Relaxed structures: P21/m HfSe3(001) on P21 HfZrO4(001) [ferroelectric hafnia (100)]

4 cells of HfSe3(001) on 3 of HfZrO4(001), with [010] along [110]; the film is strained by −0.4% and −4.1% in the plane and +2.3% along its normal. The learned potential PET-MAD placed the film on the substrate, for up to three pairs of terminations. DFT then relaxed up to 6 Å on each side of the interface, with the rest of the substrate held and the rest of the film rigid, and the same atoms of each slab alone.

The interface (48 Hf, 96 O, 72 Se and 24 Zr atoms), relaxed in r2SCAN+rVV10:
240
Lattice="5.0394 5.0603 0 -10.0787 5.0603 0 0 0 64" pbc="T T F"
O 0.007 1.216 7.736
O -5.032 6.276 7.736
O 0.007 6.276 7.736
O -7.593 3.902 7.926
O -2.554 3.902 7.926
O 2.485 3.902 7.926
Hf -3.832 2.496 8.665
Hf 1.207 2.496 8.665
Hf -3.832 7.556 8.665
Hf -6.269 5.092 8.848
Hf -1.23 5.092 8.848
Hf 3.809 5.092 8.848
O -2.33 1.572 9.532
O -7.369 6.633 9.532
O -2.33 6.633 9.532
O -4.938 3.769 9.773
O 0.101 3.769 9.773
O -4.938 8.83 9.773
O 0.096 1.246 10.319
O -4.943 6.306 10.319
O 0.096 6.306 10.319
O -7.303 4.206 10.661
O -2.263 4.206 10.661
O 2.776 4.206 10.661
Zr -1.208 2.51 11.276
Zr -6.247 7.57 11.276
Zr -1.208 7.57 11.276
Zr -8.889 5.065 11.568
Zr -3.85 5.065 11.568
Zr 1.189 5.065 11.568
O -2.867 1.769 12.157
O -7.906 6.83 12.157
O -2.867 6.83 12.157
O -5.218 3.786 12.591
O -0.178 3.786 12.591
O -5.218 8.846 12.591
O -0.197 1.26 12.895
O -5.236 6.321 12.895
O -0.196 6.321 12.895
O -7.907 4.335 13.374
O -2.868 4.335 13.374
O 2.172 4.335 13.374
Hf -3.877 2.516 13.896
Hf 1.163 2.516 13.896
Hf -3.877 7.576 13.896
Hf -6.209 5.046 14.231
Hf -1.169 5.046 14.231
Hf 3.87 5.046 14.231
O -2.178 1.805 14.753
O -7.218 6.865 14.753
O -2.179 6.865 14.753
O -4.838 3.782 15.278
O 0.201 3.782 15.278
O -4.838 8.843 15.278
O 0.192 1.254 15.448
O -4.847 6.314 15.448
O 0.192 6.314 15.448
O -7.185 4.362 15.991
O -2.145 4.362 15.991
O 2.894 4.362 15.991
Zr -1.181 2.51 16.522
Zr -6.22 7.57 16.522
Zr -1.181 7.57 16.522
Zr -8.904 5.04 16.852
Zr -3.864 5.04 16.852
Zr 1.175 5.04 16.852
O -2.9 1.832 17.382
O -7.939 6.892 17.382
O -2.9 6.892 17.382
O -5.237 3.784 17.925
O -0.197 3.784 17.925
O -5.237 8.844 17.925
O -0.206 1.252 18.095
O -5.246 6.313 18.095
O -0.206 6.313 18.095
O -7.906 4.335 18.62
O -2.866 4.335 18.62
O 2.173 4.335 18.62
Hf -3.876 2.516 19.142
Hf 1.164 2.516 19.142
Hf -3.876 7.576 19.142
Hf -6.208 5.046 19.478
Hf -1.168 5.046 19.478
Hf 3.871 5.046 19.478
O -2.177 1.805 20
O -7.217 6.865 20
O -2.177 6.865 20
O -4.837 3.782 20.525
O 0.202 3.782 20.525
O -4.837 8.843 20.525
O 0.193 1.254 20.695
O -4.846 6.314 20.695
O 0.193 6.314 20.695
O -7.183 4.362 21.238
O -2.144 4.362 21.238
O 2.895 4.362 21.238
Zr -1.18 2.51 21.768
Zr -6.219 7.57 21.768
Zr -1.18 7.57 21.768
Zr -8.902 5.04 22.099
Zr -3.863 5.04 22.099
Zr 1.176 5.04 22.099
O -2.899 1.832 22.629
O -7.938 6.892 22.629
O -2.899 6.892 22.629
O -5.23 3.792 23.117
O -0.19 3.792 23.114
O -5.23 8.852 23.114
O -0.187 1.253 23.43
O -5.226 6.312 23.43
O -0.187 6.314 23.432
O -7.878 4.285 23.845
O -2.841 4.287 23.846
O 2.2 4.284 23.845
Hf -3.86 2.544 24.416
Hf 1.181 2.541 24.413
Hf -3.856 7.6 24.415
Hf -6.237 5.043 24.736
Hf 3.839 5.046 24.733
Hf -1.203 5.051 24.738
O -2.287 1.676 25.314
O -7.324 6.734 25.315
O -2.284 6.738 25.322
O -4.918 3.775 25.671
O 0.121 3.78 25.662
O -4.918 8.839 25.659
O 0.089 1.228 26.192
O -4.943 6.287 26.188
O 0.087 6.288 26.199
O -7.328 4.144 26.457
O 2.752 4.149 26.462
O -2.294 4.151 26.457
Zr -1.235 2.563 27.13
Zr -6.262 7.619 27.13
Zr -1.222 7.628 27.154
Zr -8.865 5.027 27.329
Zr -3.826 5.035 27.346
Zr 1.207 5.025 27.332
O -2.579 1.422 28.058
O -7.596 6.466 28.058
O -2.56 6.472 28.078
O 0.01 3.73 28.245
O -5.004 8.776 28.241
O -5.028 3.753 28.268
Se -2.742 4.061 30.739
Se -4.894 6.22 30.732
Se 1.443 4.939 30.825
Se -9.066 5.351 30.812
Se -0.243 6.594 30.761
Se -2.359 8.736 30.77
Se -1.083 2.389 30.875
Se -6.562 7.883 30.867
Hf -3.203 1.991 32.45
Hf -0.675 4.512 32.448
Hf -6.96 5.763 32.447
Hf -4.443 8.294 32.444
Se 1.22 2.609 33.415
Se -5.079 3.877 33.402
Se 3.739 5.14 33.414
Se -2.561 6.403 33.401
Se -1.934 3.248 34.455
Se -8.23 4.505 34.451
Se 0.589 5.774 34.453
Se -5.705 7.032 34.453
Hf -0.041 1.343 35.411
Hf 2.479 3.873 35.411
Hf -3.82 5.138 35.411
Hf -1.301 7.668 35.411
Se -4.208 3.093 37.081
Se 0.343 3.403 37.074
Se -5.956 4.668 37.074
Se -1.688 5.623 37.081
Se 2.863 5.933 37.074
Se -7.987 6.888 37.081
Se -3.436 7.198 37.074
Se -5.468 9.418 37.081
Se 0.111 1.109 40.405
Se -1.923 3.327 40.407
Se 2.63 3.639 40.405
Se -8.222 4.592 40.407
Se -3.669 4.904 40.405
Se 0.597 5.857 40.407
Se -5.703 7.122 40.407
Se -1.149 7.435 40.405
Hf -4.059 2.853 42.073
Hf -1.54 5.383 42.073
Hf -7.839 6.648 42.073
Hf -5.319 9.178 42.073
Se 0.352 3.481 43.037
Se -5.947 4.746 43.037
Se 2.872 6.011 43.037
Se -3.428 7.276 43.037
Se -2.794 4.113 44.077
Se -9.093 5.378 44.077
Se -0.274 6.643 44.077
Se -6.573 7.908 44.077
Hf -0.906 2.212 45.041
Hf 1.613 4.742 45.041
Hf -4.686 6.007 45.041
Hf -2.166 8.537 45.041
Se -3.042 1.742 46.705
Se 1.226 2.697 46.711
Se -5.073 3.962 46.711
Se -0.522 4.272 46.705
Se 3.746 5.227 46.711
Se -6.821 5.537 46.705
Se -2.553 6.492 46.711
Se -4.302 8.067 46.705
Se -0.755 1.978 50.035
Se -2.788 4.196 50.037
Se 1.765 4.508 50.035
Se -9.088 5.461 50.037
Se -4.534 5.773 50.035
Se -0.269 6.726 50.037
Se -6.568 7.991 50.037
Se -2.014 8.303 50.035
Hf 1.375 2.456 51.703
Hf -4.925 3.721 51.703
Hf 3.894 4.987 51.703
Hf -2.405 6.252 51.703
Se -3.032 1.822 52.671
Se -0.513 4.352 52.671
Se -6.812 5.617 52.671
Se -4.292 8.147 52.671
Se 0.116 1.19 53.704
Se 2.636 3.72 53.704
Se -3.663 4.985 53.704
Se -1.144 7.515 53.704
Hf -1.777 3.089 54.681
Hf -8.076 4.354 54.681
Hf 0.743 5.619 54.681
Hf -5.556 6.884 54.681
Se -3.875 2.657 56.333
Se 0.331 3.525 56.327
Se -5.969 4.79 56.327
Se -1.355 5.187 56.333
Se 2.85 6.055 56.327
Se -7.654 6.453 56.333
Se -3.449 7.32 56.327
Se -5.135 8.983 56.333

The strained slab of P21/m HfSe3(001) alone (24 Hf and 72 Se atoms), relaxed in r2SCAN+rVV10:
96
Lattice="5.0394 5.0603 0 -10.0787 5.0603 0 0 0 40.32" pbc="T T F"
Se -1.103 2.403 7.393
Se -2.775 4.066 7.39
Se 1.417 4.933 7.394
Se -9.074 5.33 7.39
Se -4.882 6.198 7.393
Se -0.255 6.596 7.39
Se -6.555 7.861 7.39
Se -2.363 8.728 7.394
Hf -3.2 1.97 9.049
Hf -0.68 4.5 9.049
Hf -6.979 5.765 9.049
Hf -4.459 8.295 9.049
Se 1.21 2.602 10.011
Se -5.089 3.867 10.011
Se 3.73 5.132 10.011
Se -2.569 6.397 10.011
Se -1.939 3.234 11.054
Se -8.239 4.5 11.054
Se 0.58 5.764 11.054
Se -5.719 7.03 11.054
Hf -0.05 1.335 12.015
Hf 2.47 3.865 12.015
Hf -3.829 5.13 12.015
Hf -1.31 7.66 12.015
Se -4.217 3.085 13.684
Se 0.335 3.395 13.678
Se -5.965 4.66 13.678
Se -1.697 5.615 13.684
Se 2.854 5.925 13.678
Se -7.996 6.88 13.684
Se -3.445 7.19 13.678
Se -5.477 9.411 13.684
Se 0.102 1.101 17.008
Se -1.932 3.319 17.01
Se 2.622 3.631 17.008
Se -8.231 4.584 17.01
Se -3.678 4.896 17.008
Se 0.588 5.849 17.01
Se -5.711 7.114 17.01
Se -1.158 7.427 17.008
Hf -4.068 2.845 18.677
Hf -1.549 5.375 18.677
Hf -7.848 6.64 18.677
Hf -5.328 9.17 18.677
Se 0.343 3.473 19.64
Se -5.956 4.738 19.64
Se 2.863 6.003 19.64
Se -3.436 7.268 19.64
Se -2.803 4.105 20.68
Se -9.102 5.37 20.68
Se -0.283 6.635 20.68
Se -6.582 7.9 20.68
Hf -0.915 2.204 21.645
Hf 1.605 4.734 21.645
Hf -4.694 5.999 21.645
Hf -2.175 8.529 21.645
Se -3.05 1.734 23.308
Se 1.217 2.689 23.314
Se -5.082 3.954 23.314
Se -0.531 4.264 23.308
Se 3.737 5.219 23.314
Se -6.83 5.529 23.308
Se -2.562 6.484 23.314
Se -4.31 8.059 23.308
Se -0.763 1.97 26.638
Se -2.797 4.188 26.64
Se 1.756 4.5 26.638
Se -9.096 5.453 26.64
Se -4.543 5.765 26.638
Se -0.278 6.718 26.64
Se -6.577 7.983 26.64
Se -2.023 8.295 26.638
Hf 1.366 2.448 28.307
Hf -4.933 3.713 28.307
Hf 3.885 4.979 28.307
Hf -2.414 6.244 28.307
Se -3.041 1.813 29.274
Se -0.521 4.344 29.274
Se -6.821 5.609 29.274
Se -4.301 8.139 29.274
Se 0.107 1.182 30.307
Se 2.627 3.712 30.307
Se -3.672 4.977 30.307
Se -1.152 7.507 30.307
Hf -1.786 3.081 31.284
Hf -8.085 4.346 31.284
Hf 0.734 5.611 31.284
Hf -5.565 6.876 31.284
Se -3.884 2.649 32.936
Se 0.322 3.517 32.931
Se -5.977 4.782 32.931
Se -1.364 5.179 32.936
Se 2.841 6.047 32.931
Se -7.663 6.444 32.936
Se -3.458 7.312 32.931
Se -5.144 8.975 32.936

The interface (48 Hf, 96 O, 72 Se and 24 Zr atoms), relaxed in r2SCAN+rVV10:
240
Lattice="5.0394 5.0603 0 -10.0787 5.0603 0 0 0 64" pbc="T T F"
O -0.033 1.251 7.78
O -5.072 6.311 7.78
O -0.033 6.311 7.78
O -7.528 3.938 7.954
O -2.488 3.938 7.954
O 2.551 3.938 7.954
Zr -1.22 2.526 8.738
Zr -6.26 7.587 8.738
Zr -1.22 7.587 8.738
Zr -8.858 5.111 8.888
Zr -3.819 5.111 8.888
Zr 1.22 5.111 8.888
O -2.753 1.614 9.591
O -7.792 6.674 9.591
O -2.753 6.674 9.591
O -5.121 3.786 9.861
O -0.081 3.786 9.861
O -5.121 8.847 9.861
O -0.124 1.265 10.384
O -5.163 6.325 10.384
O -0.124 6.325 10.384
O -7.767 4.186 10.709
O -2.727 4.186 10.709
O 2.312 4.186 10.709
Hf -3.839 2.529 11.315
Hf 1.201 2.529 11.315
Hf -3.839 7.589 11.315
Hf -6.219 5.081 11.633
Hf -1.18 5.081 11.633
Hf 3.86 5.081 11.633
O -2.212 1.747 12.209
O -7.251 6.807 12.209
O -2.212 6.807 12.209
O -4.85 3.791 12.618
O 0.189 3.791 12.618
O -4.85 8.852 12.618
O 0.182 1.266 12.935
O -4.858 6.327 12.935
O 0.182 6.327 12.935
O -7.185 4.362 13.421
O -2.145 4.362 13.421
O 2.894 4.362 13.421
Zr -1.181 2.51 13.952
Zr -6.22 7.57 13.952
Zr -1.181 7.57 13.952
Zr -8.904 5.04 14.282
Zr -3.864 5.04 14.282
Zr 1.175 5.04 14.282
O -2.9 1.832 14.813
O -7.939 6.892 14.813
O -2.9 6.892 14.813
O -5.237 3.784 15.355
O -0.197 3.784 15.355
O -5.237 8.844 15.355
O -0.206 1.252 15.525
O -5.246 6.313 15.525
O -0.206 6.313 15.525
O -7.906 4.335 16.051
O -2.866 4.335 16.051
O 2.173 4.335 16.051
Hf -3.876 2.516 16.573
Hf 1.164 2.516 16.573
Hf -3.876 7.576 16.573
Hf -6.208 5.046 16.908
Hf -1.168 5.046 16.908
Hf 3.871 5.046 16.908
O -2.177 1.805 17.43
O -7.217 6.865 17.43
O -2.177 6.865 17.43
O -4.837 3.782 17.956
O 0.202 3.782 17.956
O -4.837 8.843 17.956
O 0.193 1.254 18.125
O -4.846 6.314 18.125
O 0.193 6.314 18.125
O -7.183 4.362 18.668
O -2.144 4.362 18.668
O 2.895 4.362 18.668
Zr -1.18 2.51 19.199
Zr -6.219 7.57 19.199
Zr -1.18 7.57 19.199
Zr -8.902 5.04 19.529
Zr -3.863 5.04 19.529
Zr 1.176 5.04 19.529
O -2.899 1.832 20.059
O -7.938 6.892 20.059
O -2.899 6.892 20.059
O -5.236 3.784 20.602
O -0.196 3.784 20.602
O -5.236 8.844 20.602
O -0.205 1.252 20.772
O -5.245 6.313 20.772
O -0.205 6.313 20.772
O -7.905 4.335 21.297
O -2.865 4.335 21.297
O 2.174 4.335 21.297
Hf -3.874 2.516 21.819
Hf 1.165 2.516 21.819
Hf -3.874 7.576 21.819
Hf -6.206 5.046 22.155
Hf -1.167 5.046 22.155
Hf 3.872 5.046 22.155
O -2.176 1.805 22.677
O -7.216 6.865 22.677
O -2.176 6.865 22.677
O -4.839 3.791 23.155
O 0.2 3.791 23.158
O -4.841 8.852 23.156
O 0.169 1.256 23.459
O -4.866 6.315 23.453
O 0.171 6.314 23.46
O -7.207 4.309 23.892
O -2.164 4.308 23.895
O 2.871 4.311 23.896
Zr -1.192 2.536 24.486
Zr -6.231 7.596 24.481
Zr -1.192 7.595 24.479
Zr -8.877 5.039 24.77
Zr -3.83 5.038 24.767
Zr 1.206 5.04 24.778
O -2.81 1.709 25.366
O -7.839 6.756 25.367
O -2.8 6.758 25.359
O -5.135 3.774 25.722
O -0.094 3.77 25.733
O -5.14 8.836 25.724
O -5.152 6.292 26.246
O -0.114 1.222 26.28
O -0.117 6.285 26.282
O -7.748 4.102 26.497
O -2.703 4.114 26.521
O 2.34 4.109 26.518
Hf -3.812 2.559 27.186
Hf 1.233 2.554 27.186
Hf -3.808 7.612 27.164
Hf -6.245 5.016 27.357
Hf -1.197 5.01 27.414
Hf 3.835 5.015 27.413
O -2.494 1.38 28.087
O -7.516 6.427 28.086
O -2.496 6.438 28.092
O -5.059 3.74 28.286
O 0.003 3.709 28.299
O -5.034 8.766 28.29
Se -0.176 1.425 30.646
Se 0.174 6.139 30.628
Se -2.324 3.604 30.677
Se 2.36 3.977 30.659
Se -8.58 4.843 30.838
Se -3.982 5.27 30.836
Se -6.076 7.364 30.854
Se -1.474 7.8 30.866
Hf 1.88 1.911 32.41
Hf -4.383 3.14 32.41
Hf 4.412 4.431 32.41
Hf -1.865 5.668 32.414
Se 0.011 3.789 33.355
Se -6.288 5.054 33.382
Se 2.531 6.316 33.355
Se -3.768 7.582 33.383
Se -3.138 4.414 34.417
Se -9.441 5.691 34.415
Se -0.612 6.943 34.417
Se -6.923 8.221 34.416
Hf -1.249 2.521 35.374
Hf 1.271 5.051 35.374
Hf -5.029 6.316 35.374
Hf -2.509 8.846 35.374
Se -3.385 2.05 37.036
Se 0.883 3.006 37.043
Se -5.416 4.271 37.043
Se -0.865 4.581 37.036
Se 3.403 5.536 37.043
Se -7.164 5.846 37.036
Se -2.897 6.801 37.043
Se -4.644 8.376 37.036
Se 0.648 0.71 40.369
Se -1.098 2.287 40.367
Se 3.168 3.24 40.369
Se -3.131 4.505 40.369
Se 1.422 4.817 40.367
Se -4.877 6.082 40.367
Se -0.612 7.035 40.369
Se -2.357 8.612 40.367
Hf 1.032 2.765 42.036
Hf -5.268 4.03 42.036
Hf 3.551 5.295 42.036
Hf -2.748 6.56 42.036
Se -3.376 2.129 42.999
Se -0.856 4.659 42.999
Se -7.156 5.924 42.999
Se -4.636 8.454 42.999
Se -0.223 1.495 44.039
Se 2.297 4.025 44.039
Se -4.002 5.29 44.039
Se -1.482 7.821 44.039
Hf -2.114 3.389 45.004
Hf -8.414 4.654 45.004
Hf 0.405 5.92 45.004
Hf -5.894 7.185 45.004
Se -2.502 1.345 46.673
Se -4.25 2.919 46.667
Se 0.018 3.875 46.673
Se -6.281 5.14 46.673
Se -1.73 5.449 46.667
Se -8.03 6.715 46.667
Se -3.762 7.67 46.673
Se -5.51 9.245 46.667
Se -0.217 1.578 49.999
Se -1.963 3.156 49.997
Se 2.303 4.109 49.999
Se -8.262 4.421 49.997
Se -3.997 5.374 49.999
Se 0.557 5.686 49.997
Se -5.742 6.951 49.997
Se -1.477 7.904 49.999
Hf 0.166 3.634 51.666
Hf -6.133 4.899 51.666
Hf 2.686 6.164 51.666
Hf -3.613 7.429 51.666
Se -4.241 2.999 52.633
Se -1.721 5.529 52.633
Se -8.02 6.795 52.633
Se -5.5 9.325 52.633
Se -1.092 2.367 53.666
Se 1.428 4.897 53.666
Se -4.872 6.163 53.666
Se -2.352 8.693 53.666
Hf -2.985 4.267 54.643
Hf -9.284 5.532 54.643
Hf -0.465 6.797 54.643
Hf -6.765 8.062 54.643
Se -3.397 2.173 56.29
Se 1.216 2.57 56.295
Se -5.083 3.835 56.295
Se -0.878 4.703 56.29
Se 3.736 5.1 56.295
Se -7.177 5.968 56.29
Se -2.564 6.365 56.295
Se -4.657 8.498 56.29
